Relaxed surfaces of Y3Bi2Se4Ca3 (P-3m1)

Miller indices refer to the conventional cell with roughly a = 4.2 Å, c = 20.9 Å. A slab's termination, or an adsorbate's site, needn't be the most stable one. Unless it was free, the lattice is the bulk crystal's, which may come from another functional.

A (01-14) slab (8 Bi, 12 Ca, 16 Se and 12 Y atoms), relaxed in r2SCAN+rVV10:
48
Lattice="4.2536 0 0 0 25.5204 0 0 0 24.6016" pbc="T T F"
Bi 2.127 2.27 7.332
Bi 2.127 23.218 7.394
Y 0 25.502 7.704
Se 2.127 14.871 7.842
Se 2.127 19.032 7.826
Y 0 4.463 7.907
Se 2.127 6.567 7.851
Se 2.127 10.717 7.88
Ca 0 8.667 8.034
Ca 0 12.787 8.001
Ca 0 16.919 7.976
Y 0 21.093 7.985
Y 2.127 2.131 10.595
Y 2.127 23.216 10.68
Bi 0 25.419 10.714
Y 2.127 6.598 10.824
Ca 2.127 10.734 10.847
Ca 2.127 14.889 10.811
Se 0 16.976 10.843
Ca 2.127 19.042 10.796
Se 0 21.144 10.795
Bi 0 4.366 10.889
Se 0 8.658 10.929
Se 0 12.81 10.878
Bi 2.127 2.015 13.713
Se 2.127 19.091 13.723
Se 2.127 23.243 13.673
Se 2.127 10.757 13.807
Ca 0 12.859 13.806
Se 2.127 14.925 13.759
Ca 0 17.012 13.791
Ca 0 21.167 13.755
Y 0 25.303 13.777
Bi 2.127 6.482 13.888
Y 0 8.685 13.922
Y 0 4.25 14.006
Y 2.127 10.808 16.617
Ca 2.127 14.982 16.626
Ca 2.127 19.114 16.6
Ca 2.127 23.234 16.568
Y 2.127 1.917 16.695
Se 0 21.184 16.721
Se 0 12.869 16.776
Se 0 17.03 16.76
Se 0 25.334 16.75
Y 2.127 6.399 16.897
Bi 0 8.683 17.207
Bi 0 4.111 17.269

A (01-13) slab (16 Bi, 24 Ca, 32 Se and 24 Y atoms), relaxed in r2SCAN+rVV10:
96
Lattice="8.5072 0 0 -2.1268 23.586 0 0 0 28.3174" pbc="T T F"
Ca 0 9.815 7.913
Se 2.087 11.516 8.012
Se 6.42 11.516 8.012
Ca 4.254 13.367 8.388
Ca 0 13.486 8.451
Se 2.141 15.52 8.577
Se 6.366 15.52 8.577
Bi 2.127 19.662 8.628
Bi 6.38 19.662 8.629
Y 0 17.502 8.969
Y 4.254 17.496 8.98
Bi 0 0.577 9.102
Bi 4.254 0.581 9.107
Y 0.001 21.868 9.21
Y 4.252 21.867 9.214
Y 2.121 2.66 9.959
Y 6.386 2.66 9.959
Se 4.253 4.723 10.143
Se 0 4.758 10.133
Ca 2.18 6.743 10.624
Ca 6.327 6.743 10.624
Se 0 8.792 10.561
Se 4.254 8.786 10.708
Ca 2.19 10.921 10.897
Ca 6.318 10.921 10.897
Se 0 13.006 11.283
Se 4.254 13.024 11.252
Ca 2.123 15.058 11.522
Ca 6.384 15.058 11.522
Se 0 17.161 11.758
Se 4.254 17.157 11.77
Y 2.129 19.228 11.899
Y 6.379 19.228 11.899
Bi 0 21.401 12.18
Bi 4.253 21.402 12.188
Y 0.001 0.035 12.338
Y 4.253 0.035 12.339
Bi 2.126 2.204 12.905
Bi 6.381 2.203 12.905
Y 0 4.421 13.107
Y 4.254 4.414 13.122
Se 2.119 6.45 13.47
Se 6.388 6.45 13.47
Ca 0 8.534 13.622
Ca 4.254 8.537 13.62
Se 2.117 10.576 13.863
Se 6.39 10.576 13.863
Ca 0 12.657 14.159
Ca 4.254 12.655 14.158
Se 2.137 14.736 14.454
Se 6.371 14.736 14.454
Ca 0 16.775 14.697
Ca 4.254 16.778 14.696
Se 2.135 18.862 14.848
Se 6.373 18.862 14.848
Y 0 20.898 15.196
Y 4.254 20.891 15.21
Bi 2.128 23.108 15.413
Bi 6.379 23.109 15.412
Y 2.128 1.691 15.978
Y 6.38 1.691 15.979
Bi 0 3.91 16.129
Bi 4.254 3.911 16.137
Y 2.125 6.084 16.418
Y 6.382 6.084 16.418
Se 0 8.155 16.547
Se 4.254 8.151 16.559
Ca 2.131 10.254 16.796
Ca 6.377 10.254 16.796
Se 4.254 12.306 17.034
Se 0 12.288 17.065
Ca 2.064 14.391 17.421
Ca 6.443 14.391 17.421
Se 0 16.526 17.61
Ca 2.074 18.569 17.693
Ca 6.434 18.569 17.693
Se 4.254 16.52 17.757
Se 0 20.589 18.174
Se 4.254 20.554 18.185
Y 2.133 22.652 18.359
Y 6.375 22.652 18.358
Y 0.001 3.445 19.103
Y 4.252 3.444 19.108
Bi 2.126 1.145 19.211
Bi 6.381 1.149 19.215
Y 0 7.816 19.337
Y 4.254 7.81 19.348
Bi 6.381 5.65 19.688
Bi 2.126 5.651 19.689
Se 2.113 9.792 19.74
Se 6.394 9.792 19.74
Ca 4.254 11.826 19.867
Ca 0 11.945 19.93
Se 2.167 13.796 20.305
Se 6.341 13.796 20.305
Ca 4.254 15.497 20.405
